Relaxed structures from a DFT study of the reaction SiH3Cl(g) → SiH3* + Cl* (dissociative adsorption; SiH3 goes to the Si rest atom and Cl to the Si adatom) at an adatom and the nearest rest atom (bare Si and bare Si) on clean Si(111)-2×2 with adatoms

They can include metastable forms, forms that only their symmetry keeps from distorting, and reference structures, such as a clean host or a free molecule. Many lattices were held, and may come from another functional. Learned potentials proposed many of the starting structures, and made any amorphous part.

A slab (1 Cl, 15 H and 100 Si atoms), relaxed in r2SCAN+rVV10 with the first 36 atoms held:
116
Lattice="13.3149 0 0 6.6575 11.5311 0 0 0 30" pbc="T T F"
H 0 0 6
H 6.657 0 6
H 3.329 1.922 6
H 9.986 1.922 6
H 6.658 3.844 6
H 13.315 3.844 6
H 3.329 5.766 6
H 9.986 5.766 6
H 6.657 7.687 6
H 13.315 7.687 6
H 9.986 9.609 6
H 16.644 9.609 6
Si 0 0 7.49
Si 6.657 0 7.49
Si 3.329 1.922 7.49
Si 9.986 1.922 7.49
Si 6.658 3.844 7.49
Si 13.315 3.844 7.49
Si 3.329 5.766 7.49
Si 9.986 5.766 7.49
Si 6.657 7.687 7.49
Si 13.315 7.687 7.49
Si 9.986 9.609 7.49
Si 16.644 9.609 7.49
Si 2.219 0 8.275
Si 8.877 0 8.275
Si 5.548 1.922 8.275
Si 12.205 1.922 8.275
Si 2.219 3.844 8.275
Si 8.877 3.844 8.275
Si 5.548 5.766 8.275
Si 12.205 5.766 8.275
Si 8.877 7.687 8.275
Si 15.534 7.687 8.275
Si 5.548 9.609 8.275
Si 12.205 9.609 8.275
Si 2.214 0.006 10.636
Si 5.547 1.922 10.587
Si 12.211 1.922 10.636
Si 2.214 3.838 10.635
Si 8.873 3.85 10.636
Si 5.555 5.766 10.635
Si 12.206 5.766 10.588
Si 8.873 7.682 10.635
Si 15.53 7.694 10.635
Si 5.547 9.609 10.588
Si 12.212 9.61 10.636
Si 15.53 11.525 10.635
Si 4.449 0.021 11.393
Si 7.743 1.922 11.391
Si 4.449 3.823 11.39
Si 11.108 3.865 11.393
Si 14.401 5.766 11.392
Si 4.449 7.708 11.393
Si 11.108 7.667 11.393
Si 7.743 9.609 11.393
Si 17.764 11.51 11.393
Si 14.423 1.922 11.456
Si 7.767 5.767 11.454
Si 14.424 9.61 11.456
Si 4.474 0.067 13.745
Si 7.692 1.923 13.742
Si 4.474 3.78 13.741
Si 11.132 3.912 13.745
Si 14.348 5.768 13.744
Si 11.133 7.623 13.745
Si 17.789 7.754 13.745
Si 7.69 9.61 13.745
Si 17.789 11.467 13.745
Si 14.421 1.924 13.829
Si 7.767 5.77 13.826
Si 14.424 9.611 13.83
Si 9.986 1.924 14.174
Si 16.643 5.766 14.17
Si 9.985 9.61 14.174
Si 3.317 1.924 14.645
Si 13.318 3.84 14.65
Si 6.661 3.855 14.639
Si 13.318 11.526 14.649
Si 13.317 0.008 14.651
Si 9.977 5.767 14.652
Si 6.66 7.682 14.65
Si 13.318 7.696 14.65
Si 16.634 9.611 14.651
Si 9.982 1.929 16.446
Si 16.638 5.774 16.443
Si 9.982 9.614 16.447
Si 6.59 0.118 17.049
Si 3.458 1.928 17.045
Si 6.587 3.732 17.031
Si 13.239 3.973 17.051
Si 10.127 5.77 17.054
Si 13.239 7.564 17.052
Si 6.582 7.815 17.053
Si 16.787 9.614 17.053
Si 19.896 11.409 17.051
Si 8.934 0.099 17.572
Si 12.095 1.926 17.565
Si 8.927 3.754 17.572
Si 15.584 3.945 17.567
Si 5.435 5.768 17.564
Si 15.586 7.597 17.566
Si 8.927 7.785 17.569
Si 12.093 9.609 17.569
Si 8.926 11.44 17.569
Si 5.546 1.93 18.121
Si 12.203 5.768 18.165
Si 18.861 9.612 18.165
Si 16.643 5.768 18.847
Si 9.987 1.927 18.851
Si 9.982 9.611 18.85
H 6.727 4.123 20.04
H 7.285 1.898 20.898
Si 6.505 3.134 21.119
H 5.071 2.862 21.336
Cl 7.244 4.006 22.845

A slab (1 Cl, 15 H and 100 Si atoms), relaxed in r2SCAN+rVV10 with the first 36 atoms held:
116
Lattice="13.3149 0 0 6.6575 11.5311 0 0 0 30" pbc="T T F"
H 0 0 6
H 6.657 0 6
H 3.329 1.922 6
H 9.986 1.922 6
H 6.658 3.844 6
H 13.315 3.844 6
H 3.329 5.766 6
H 9.986 5.766 6
H 6.657 7.687 6
H 13.315 7.687 6
H 9.986 9.609 6
H 16.644 9.609 6
Si 0 0 7.49
Si 6.657 0 7.49
Si 3.329 1.922 7.49
Si 9.986 1.922 7.49
Si 6.658 3.844 7.49
Si 13.315 3.844 7.49
Si 3.329 5.766 7.49
Si 9.986 5.766 7.49
Si 6.657 7.687 7.49
Si 13.315 7.687 7.49
Si 9.986 9.609 7.49
Si 16.644 9.609 7.49
Si 2.219 0 8.275
Si 8.877 0 8.275
Si 5.548 1.922 8.275
Si 12.205 1.922 8.275
Si 2.219 3.844 8.275
Si 8.877 3.844 8.275
Si 5.548 5.766 8.275
Si 12.205 5.766 8.275
Si 8.877 7.687 8.275
Si 15.534 7.687 8.275
Si 5.548 9.609 8.275
Si 12.205 9.609 8.275
Si 2.212 0.005 10.638
Si 5.544 1.923 10.583
Si 12.208 1.922 10.636
Si 15.528 3.839 10.638
Si 8.876 3.85 10.635
Si 5.555 5.768 10.637
Si 12.208 5.769 10.585
Si 8.874 7.683 10.638
Si 15.531 7.692 10.638
Si 5.549 9.605 10.585
Si 12.212 9.608 10.637
Si 15.534 11.526 10.635
Si 4.448 0.02 11.389
Si 7.735 1.923 11.379
Si 4.449 3.825 11.389
Si 11.114 3.874 11.39
Si 14.4 5.765 11.401
Si 11.108 7.667 11.398
Si 17.764 7.709 11.399
Si 7.742 9.608 11.399
Si 17.771 11.501 11.39
Si 14.42 1.922 11.455
Si 7.769 5.766 11.453
Si 14.426 9.609 11.453
Si 4.478 0.058 13.743
Si 7.712 1.923 13.719
Si 4.479 3.788 13.742
Si 11.13 3.907 13.732
Si 17.789 11.47 13.732
Si 14.404 1.922 13.829
Si 7.776 5.776 13.826
Si 14.344 5.757 13.758
Si 11.131 7.616 13.755
Si 17.785 7.761 13.756
Si 7.687 9.616 13.757
Si 14.432 9.601 13.827
Si 9.995 1.922 14.171
Si 16.641 5.77 14.178
Si 9.984 9.605 14.179
Si 3.311 1.924 14.61
Si 6.675 3.852 14.619
Si 13.332 11.525 14.621
Si 13.309 0.008 14.67
Si 13.307 3.834 14.671
Si 9.981 5.758 14.666
Si 6.658 7.681 14.655
Si 13.318 7.694 14.655
Si 16.637 9.621 14.667
Si 9.985 1.924 16.403
Si 16.626 5.777 16.455
Si 9.969 9.606 16.456
Si 6.678 0.025 17.015
Si 3.345 1.925 17.004
Si 6.677 3.823 17.012
Si 13.2 3.941 17.078
Si 10.119 5.742 17.071
Si 13.239 7.554 17.061
Si 6.582 7.823 17.061
Si 16.778 9.636 17.072
Si 19.857 11.436 17.077
Si 8.999 0.165 17.638
Si 12.001 1.923 17.643
Si 8.998 3.682 17.637
Si 15.549 3.966 17.587
Si 5.425 5.784 17.581
Si 15.586 7.611 17.571
Si 8.928 7.767 17.571
Si 12.082 9.593 17.582
Si 8.89 11.414 17.588
Si 5.55 1.925 17.775
Si 12.197 5.764 18.172
Si 18.856 9.612 18.172
Si 16.635 5.776 18.865
Si 9.977 9.6 18.865
Si 9.977 1.923 19.044
Si 5.59 1.931 20.123
H 6.3 0.721 20.613
H 6.299 3.143 20.608
H 4.204 1.932 20.658
Cl 9.916 1.922 21.115

A slab (1 Cl, 15 H and 100 Si atoms), relaxed in r2SCAN+rVV10 with the first 36 atoms held:
116
Lattice="13.3149 0 0 6.6575 11.5311 0 0 0 30" pbc="T T F"
H 0 0 6
H 6.657 0 6
H 3.329 1.922 6
H 9.986 1.922 6
H 6.658 3.844 6
H 13.315 3.844 6
H 3.329 5.766 6
H 9.986 5.766 6
H 6.657 7.687 6
H 13.315 7.687 6
H 9.986 9.609 6
H 16.644 9.609 6
Si 0 0 7.49
Si 6.657 0 7.49
Si 3.329 1.922 7.49
Si 9.986 1.922 7.49
Si 6.658 3.844 7.49
Si 13.315 3.844 7.49
Si 3.329 5.766 7.49
Si 9.986 5.766 7.49
Si 6.657 7.687 7.49
Si 13.315 7.687 7.49
Si 9.986 9.609 7.49
Si 16.644 9.609 7.49
Si 2.219 0 8.275
Si 8.877 0 8.275
Si 5.548 1.922 8.275
Si 12.205 1.922 8.275
Si 2.219 3.844 8.275
Si 8.877 3.844 8.275
Si 5.548 5.766 8.275
Si 12.205 5.766 8.275
Si 8.877 7.687 8.275
Si 15.534 7.687 8.275
Si 5.548 9.609 8.275
Si 12.205 9.609 8.275
Si 2.215 0.006 10.636
Si 5.547 1.923 10.587
Si 12.212 1.921 10.636
Si 2.215 3.838 10.635
Si 8.873 3.85 10.636
Si 5.555 5.766 10.636
Si 12.206 5.766 10.587
Si 8.873 7.681 10.636
Si 15.53 7.695 10.635
Si 5.547 9.609 10.587
Si 12.212 9.61 10.636
Si 15.529 11.526 10.636
Si 4.449 0.022 11.392
Si 7.743 1.923 11.391
Si 4.45 3.824 11.391
Si 11.108 3.864 11.392
Si 14.401 5.766 11.392
Si 4.45 7.708 11.392
Si 11.108 7.667 11.391
Si 7.743 9.609 11.392
Si 17.764 11.51 11.391
Si 1.11 1.922 11.457
Si 7.767 5.765 11.458
Si 14.424 9.61 11.457
Si 4.475 0.067 13.744
Si 7.691 1.924 13.743
Si 4.476 3.779 13.743
Si 11.134 3.911 13.744
Si 14.349 5.767 13.743
Si 11.134 7.622 13.743
Si 17.79 7.754 13.743
Si 7.691 9.61 13.744
Si 17.79 11.465 13.743
Si 14.424 1.924 13.831
Si 7.767 5.766 13.832
Si 14.422 9.611 13.832
Si 9.986 1.922 14.169
Si 3.329 5.766 14.169
Si 9.986 9.61 14.168
Si 0.003 0.007 14.65
Si 3.321 1.923 14.65
Si 6.66 3.851 14.65
Si 6.661 7.682 14.649
Si 13.318 7.694 14.65
Si 16.635 9.61 14.649
Si 13.318 3.839 14.65
Si 9.979 5.767 14.651
Si 13.317 11.528 14.651
Si 9.983 1.929 16.441
Si 16.64 5.773 16.441
Si 9.982 9.617 16.441
Si 16.786 9.613 17.05
Si 6.586 0.127 17.051
Si 3.475 1.926 17.052
Si 6.582 3.72 17.052
Si 13.241 3.974 17.053
Si 10.132 5.771 17.052
Si 13.241 7.566 17.05
Si 6.585 7.814 17.051
Si 19.898 11.413 17.05
Si 8.929 0.097 17.565
Si 12.093 1.928 17.565
Si 8.929 3.755 17.561
Si 15.588 3.941 17.56
Si 5.436 5.768 17.563
Si 15.585 7.598 17.566
Si 8.931 7.787 17.564
Si 12.095 9.612 17.557
Si 8.93 11.442 17.565
Si 5.549 1.923 18.167
Si 12.206 5.771 18.167
Si 18.863 9.613 18.159
Si 9.98 1.923 18.843
Si 16.64 5.77 18.842
Si 9.992 9.613 18.844
Cl 14.385 9.615 20.413
H 16.937 8.401 20.991
H 16.923 10.84 21.033
Si 16.196 9.61 21.404
H 15.906 9.584 22.853

A slab (1 Cl, 15 H and 100 Si atoms), relaxed in r2SCAN+rVV10 with the first 36 atoms held:
116
Lattice="13.3149 0 0 6.6575 11.5311 0 0 0 30" pbc="T T F"
H 0 0 6
H 6.657 0 6
H 3.329 1.922 6
H 9.986 1.922 6
H 6.658 3.844 6
H 13.315 3.844 6
H 3.329 5.766 6
H 9.986 5.766 6
H 6.657 7.687 6
H 13.315 7.687 6
H 9.986 9.609 6
H 16.644 9.609 6
Si 0 0 7.49
Si 6.657 0 7.49
Si 3.329 1.922 7.49
Si 9.986 1.922 7.49
Si 6.658 3.844 7.49
Si 13.315 3.844 7.49
Si 3.329 5.766 7.49
Si 9.986 5.766 7.49
Si 6.657 7.687 7.49
Si 13.315 7.687 7.49
Si 9.986 9.609 7.49
Si 16.644 9.609 7.49
Si 2.219 0 8.275
Si 8.877 0 8.275
Si 5.548 1.922 8.275
Si 12.205 1.922 8.275
Si 2.219 3.844 8.275
Si 8.877 3.844 8.275
Si 5.548 5.766 8.275
Si 12.205 5.766 8.275
Si 8.877 7.687 8.275
Si 15.534 7.687 8.275
Si 5.548 9.609 8.275
Si 12.205 9.609 8.275
Si 2.215 0.006 10.636
Si 5.547 1.922 10.587
Si 12.212 1.922 10.635
Si 2.214 3.837 10.635
Si 8.873 3.85 10.636
Si 5.555 5.766 10.635
Si 12.206 5.766 10.587
Si 8.874 7.682 10.635
Si 15.53 7.694 10.636
Si 5.547 9.608 10.587
Si 12.212 9.61 10.636
Si 15.53 11.525 10.635
Si 4.449 0.021 11.393
Si 7.743 1.922 11.391
Si 4.449 3.823 11.39
Si 11.109 3.865 11.391
Si 14.401 5.766 11.393
Si 4.449 7.708 11.392
Si 11.108 7.667 11.392
Si 7.743 9.609 11.393
Si 17.765 11.509 11.391
Si 1.109 1.922 11.457
Si 7.767 5.767 11.456
Si 14.425 9.61 11.457
Si 4.475 0.066 13.745
Si 7.692 1.922 13.742
Si 4.475 3.779 13.741
Si 11.133 3.91 13.743
Si 14.349 5.767 13.745
Si 11.134 7.622 13.745
Si 17.789 7.754 13.745
Si 7.69 9.61 13.745
Si 17.791 11.465 13.742
Si 14.423 1.923 13.831
Si 7.767 5.768 13.829
Si 14.424 9.611 13.831
Si 9.988 1.921 14.169
Si 3.328 5.765 14.17
Si 9.986 9.609 14.172
Si 3.32 1.924 14.648
Si 13.318 3.838 14.649
Si 6.661 3.852 14.642
Si 6.66 7.681 14.649
Si 13.319 7.696 14.65
Si 13.318 0.007 14.652
Si 9.978 5.766 14.65
Si 16.635 9.611 14.651
Si 13.318 11.526 14.651
Si 9.984 1.925 16.438
Si 16.641 5.772 16.444
Si 9.984 9.616 16.445
Si 3.472 1.928 17.05
Si 6.584 3.721 17.038
Si 6.589 0.125 17.052
Si 13.24 3.971 17.052
Si 10.128 5.768 17.051
Si 13.24 7.564 17.051
Si 6.584 7.815 17.051
Si 16.787 9.615 17.053
Si 19.898 11.409 17.053
Si 8.933 0.101 17.572
Si 12.092 1.925 17.565
Si 8.928 3.749 17.559
Si 15.586 3.942 17.565
Si 5.439 5.766 17.561
Si 15.587 7.597 17.564
Si 8.93 7.785 17.565
Si 12.096 9.611 17.566
Si 8.93 11.442 17.567
Si 5.55 1.927 18.154
Si 12.203 5.768 18.164
Si 18.862 9.61 18.165
Si 9.975 1.928 18.846
Si 16.641 5.766 18.845
Si 9.986 9.612 18.847
H 7.256 4.41 20.031
Si 6.854 3.861 21.347
H 5.404 3.591 21.394
Cl 7.88 2.103 21.658
H 7.249 4.795 22.423

A slab (1 Cl, 15 H and 100 Si atoms), relaxed in r2SCAN+rVV10 with the first 36 atoms held:
116
Lattice="13.3149 0 0 6.6575 11.5311 0 0 0 30" pbc="T T F"
H 0 0 6
H 6.657 0 6
H 3.329 1.922 6
H 9.986 1.922 6
H 6.658 3.844 6
H 13.315 3.844 6
H 3.329 5.766 6
H 9.986 5.766 6
H 6.657 7.687 6
H 13.315 7.687 6
H 9.986 9.609 6
H 16.644 9.609 6
Si 0 0 7.49
Si 6.657 0 7.49
Si 3.329 1.922 7.49
Si 9.986 1.922 7.49
Si 6.658 3.844 7.49
Si 13.315 3.844 7.49
Si 3.329 5.766 7.49
Si 9.986 5.766 7.49
Si 6.657 7.687 7.49
Si 13.315 7.687 7.49
Si 9.986 9.609 7.49
Si 16.644 9.609 7.49
Si 2.219 0 8.275
Si 8.877 0 8.275
Si 5.548 1.922 8.275
Si 12.205 1.922 8.275
Si 2.219 3.844 8.275
Si 8.877 3.844 8.275
Si 5.548 5.766 8.275
Si 12.205 5.766 8.275
Si 8.877 7.687 8.275
Si 15.534 7.687 8.275
Si 5.548 9.609 8.275
Si 12.205 9.609 8.275
Si 2.215 0.007 10.636
Si 5.547 1.924 10.587
Si 12.213 1.922 10.636
Si 2.215 3.839 10.635
Si 8.874 3.851 10.636
Si 5.555 5.767 10.635
Si 12.206 5.767 10.587
Si 8.873 7.681 10.636
Si 15.53 7.696 10.636
Si 5.547 9.61 10.587
Si 12.212 9.611 10.635
Si 15.529 11.526 10.636
Si 4.449 0.023 11.392
Si 7.743 1.924 11.392
Si 4.45 3.826 11.391
Si 11.109 3.865 11.392
Si 14.401 5.767 11.392
Si 4.45 7.709 11.392
Si 11.108 7.668 11.392
Si 7.743 9.61 11.392
Si 17.765 11.511 11.391
Si 1.11 1.923 11.457
Si 7.767 5.766 11.457
Si 14.424 9.611 11.457
Si 4.476 0.07 13.744
Si 7.69 1.925 13.744
Si 4.475 3.782 13.743
Si 11.133 3.911 13.745
Si 14.348 5.768 13.744
Si 11.133 7.624 13.743
Si 17.79 7.755 13.744
Si 7.691 9.612 13.744
Si 17.79 11.467 13.743
Si 1.11 1.924 13.831
Si 7.766 5.767 13.83
Si 14.422 9.612 13.832
Si 9.985 1.923 14.169
Si 16.642 5.769 14.17
Si 9.986 9.613 14.168
Si 13.318 0.009 14.65
Si 3.321 1.926 14.65
Si 13.319 3.839 14.649
Si 6.659 3.853 14.649
Si 9.978 5.769 14.65
Si 6.661 7.683 14.649
Si 16.634 9.612 14.649
Si 13.317 7.696 14.651
Si 13.317 11.529 14.652
Si 9.984 1.93 16.441
Si 16.64 5.778 16.443
Si 9.983 9.617 16.441
Si 10.13 5.773 17.05
Si 16.783 9.616 17.05
Si 19.898 11.414 17.05
Si 6.585 0.128 17.053
Si 3.474 1.929 17.051
Si 6.581 3.722 17.051
Si 13.242 3.975 17.051
Si 13.239 7.566 17.052
Si 6.585 7.816 17.05
Si 8.929 0.099 17.565
Si 12.093 1.929 17.563
Si 8.928 3.757 17.559
Si 15.589 3.945 17.562
Si 5.436 5.77 17.564
Si 15.583 7.601 17.567
Si 8.931 7.789 17.564
Si 12.095 9.613 17.561
Si 8.93 11.444 17.564
Si 5.547 1.925 18.168
Si 12.204 5.769 18.165
Si 18.861 9.614 18.156
Si 9.981 1.927 18.842
Si 16.639 5.774 18.844
Si 9.99 9.615 18.844
Cl 14.447 9.727 20.409
H 16.94 8.37 20.934
H 17.025 10.798 21.126
Si 16.245 9.58 21.415
H 15.938 9.476 22.856
